Relaxed surfaces of ZrN (Fm-3m)

Miller indices refer to the conventional cell with roughly a = 4.6 Å. A slab's termination, or an adsorbate's site, needn't be the most stable one. Unless it was free, the lattice is the bulk crystal's, which may come from another functional.

A (100) slab with H added as an adsorbate (HN16Zr16), relaxed in HSE06+D4 with the first 16 atoms held:
33
Lattice="6.4856 0 0 0 6.4856 0 0 0 21.879" pbc="T T F"
N 1.621 1.621 6.217
N 4.864 1.621 6.217
N 1.621 4.864 6.217
N 4.864 4.864 6.217
Zr 0 0 6.36
Zr 3.243 0 6.36
Zr 0 3.243 6.36
Zr 3.243 3.243 6.36
N 0 0 8.505
N 3.243 0 8.505
N 0 3.243 8.505
N 3.243 3.243 8.505
Zr 1.621 1.621 8.572
Zr 4.864 1.621 8.572
Zr 1.621 4.864 8.572
Zr 4.864 4.864 8.572
Zr 0.022 0.022 10.757
Zr 3.221 0.022 10.757
Zr 0.022 3.221 10.757
Zr 3.221 3.221 10.757
N 1.621 1.621 10.862
N 4.864 1.621 10.862
N 1.621 4.864 10.862
N 4.864 4.864 10.879
Zr 4.864 1.621 12.959
N 3.252 3.252 13.044
N 6.476 3.252 13.044
Zr 1.621 4.864 12.959
Zr 4.864 4.864 12.953
N 3.252 6.476 13.044
N 6.476 6.476 13.044
Zr 1.621 1.621 13.176
H 1.621 1.621 15.101

A (100) slab with OH added as an adsorbate (HN16OZr16), relaxed in HSE06+D4 with the first 16 atoms held:
34
Lattice="6.4856 0 0 0 6.4856 0 0 0 21.879" pbc="T T F"
N 1.621 1.621 6.217
N 4.864 1.621 6.217
N 1.621 4.864 6.217
N 4.864 4.864 6.217
Zr 0 0 6.36
Zr 3.243 0 6.36
Zr 0 3.243 6.36
Zr 3.243 3.243 6.36
N 0 0 8.505
N 3.243 0 8.505
N 0 3.243 8.505
N 3.243 3.243 8.505
Zr 1.621 1.621 8.572
Zr 4.864 1.621 8.572
Zr 1.621 4.864 8.572
Zr 4.864 4.864 8.572
Zr 3.22 0.023 10.75
Zr 3.22 3.22 10.75
Zr 0.024 0.023 10.751
N 4.865 1.621 10.84
Zr 0.024 3.22 10.751
N 1.622 4.864 10.84
N 1.621 1.621 10.914
N 4.865 4.864 10.886
Zr 4.866 1.621 12.931
Zr 1.623 4.864 12.932
N 3.258 3.256 13.038
N 6.472 3.258 13.04
Zr 4.863 4.864 12.95
N 3.258 6.472 13.038
N 6.472 6.47 13.04
Zr 1.624 1.621 13.258
O 1.621 1.621 15.225
H 1.291 1.621 16.115
